Relaxed structures: I4/mmm La2BiO2(103) on P63/mmc Mg(0001)

2 cells of La2BiO2(103) on 9 of Mg(0001), with [010] along [5-4-10]; the film is strained by +3.1% and −1.4% in the plane and −1.1% along its normal. The learned potential PET-MAD placed the film on the substrate, for up to three pairs of terminations. DFT then relaxed up to 6 Å on each side of the interface, with the rest of the substrate held and the rest of the film rigid, and the same atoms of each slab alone.

The interface (8 Bi, 16 La, 45 Mg and 16 O atoms), relaxed in r2SCAN+rVV10:
85
Lattice="-1.5709 8.1625 0 -9.4253 0 0 0 0 38.4" pbc="T T F"
Mg -7.854 0.907 7.561
Mg -4.713 0.907 7.561
Mg -1.571 0.907 7.561
Mg -9.425 3.628 7.561
Mg -6.283 3.628 7.561
Mg -3.142 3.628 7.561
Mg -7.854 6.349 7.561
Mg -4.713 6.349 7.561
Mg -1.571 6.349 7.561
Mg -9.424 1.813 10.178
Mg -6.282 1.813 10.178
Mg -3.14 1.813 10.178
Mg -7.853 4.534 10.178
Mg -4.711 4.534 10.178
Mg -1.57 4.534 10.178
Mg -9.424 7.255 10.178
Mg -6.282 7.255 10.178
Mg -3.14 7.255 10.178
Mg -7.854 0.907 12.775
Mg -4.713 0.907 12.775
Mg -1.571 0.907 12.775
Mg -9.425 3.628 12.775
Mg -6.284 3.628 12.775
Mg -3.142 3.628 12.775
Mg -7.854 6.349 12.775
Mg -4.713 6.349 12.775
Mg -1.571 6.349 12.775
Mg -1.57 4.508 15.24
Mg -3.16 7.254 15.198
Mg -9.42 1.833 15.347
Mg -3.174 1.816 15.263
Mg -4.742 4.609 15.395
Mg -9.36 7.313 15.404
Mg -6.245 1.823 15.526
Mg -7.869 4.585 15.457
Mg -6.224 7.313 15.874
Mg -1.647 6.338 17.593
Mg -1.708 0.76 17.662
Mg -3.171 3.54 17.754
Mg -6.415 3.65 18.032
Mg -9.57 3.68 17.995
Mg -8.054 0.946 18.088
Mg -4.636 6.114 18.455
Mg -7.995 6.52 18.534
Mg -4.687 1.037 18.689
O -3.662 1.398 20.401
O -4.35 5.649 20.379
Bi -8.086 4.364 20.552
Bi -7.211 0.44 20.805
La -1.324 1.88 20.986
La -2.035 6.013 20.984
La -4.735 3.38 21.24
La -5.536 7.401 21.44
O -2.489 3.799 21.718
O -3.257 7.875 21.792
O -0.707 2.041 23.237
O -1.491 6.106 23.248
La -7.883 2.493 23.887
La -8.679 6.57 23.898
La -1.988 3.894 24.064
Bi -5.252 5.251 24.135
La -2.759 7.985 24.094
Bi -4.409 1.229 24.18
O -9.157 4.36 24.649
O -8.364 0.285 24.655
O -7.484 2.604 26.223
O -8.269 6.685 26.223
La -5.312 3.058 26.915
La -6.098 7.139 26.915
La -8.002 0.383 26.972
La -8.787 4.464 26.972
Bi -1.828 1.757 27.25
Bi -2.613 5.839 27.25
O -5.775 0.851 27.719
O -6.56 4.932 27.719
O -5.126 3.113 29.352
O -5.912 7.194 29.352
Bi -9.165 2.2 29.763
Bi -9.951 6.282 29.763
La -5.596 0.909 29.981
La -6.381 4.99 29.981
La -2.981 3.553 30.207
La -3.766 7.635 30.207
O -3.489 1.332 30.833
O -4.274 5.413 30.833

The strained slab of I4/mmm La2BiO2(103) alone (8 Bi, 16 La and 16 O atoms), relaxed in r2SCAN+rVV10:
40
Lattice="-1.5709 8.1625 0 -9.4253 0 0 0 0 24" pbc="T T F"
O -3.423 1.496 6.767
O -4.183 5.632 6.755
Bi -7.307 0.945 7.188
Bi -7.983 4.154 7.15
La -1.226 1.946 7.415
La -2.006 6.03 7.369
La -4.638 3.406 7.453
La -5.413 7.512 7.469
O -2.425 3.853 8.108
O -3.223 7.89 8.119
O -1.475 6.143 9.613
O -0.762 2.043 9.697
La -7.91 2.503 10.33
La -8.675 6.591 10.349
La -1.992 3.929 10.448
La -2.774 7.991 10.459
Bi -4.396 1.215 10.591
Bi -5.197 5.298 10.571
O -8.409 0.269 11.131
O -9.203 4.396 11.128
O -7.511 2.608 12.673
O -8.297 6.69 12.673
La -8.03 0.387 13.422
La -5.34 3.062 13.364
La -8.815 4.468 13.422
La -6.126 7.143 13.364
Bi -1.856 1.761 13.7
Bi -2.641 5.843 13.7
O -5.803 0.855 14.168
O -6.588 4.937 14.168
O -5.154 3.117 15.801
O -5.94 7.198 15.801
Bi -9.193 2.204 16.212
Bi -9.979 6.286 16.212
La -5.624 0.913 16.431
La -6.409 4.995 16.431
La -3.008 3.558 16.656
La -3.794 7.639 16.656
O -3.517 1.336 17.283
O -4.302 5.417 17.283
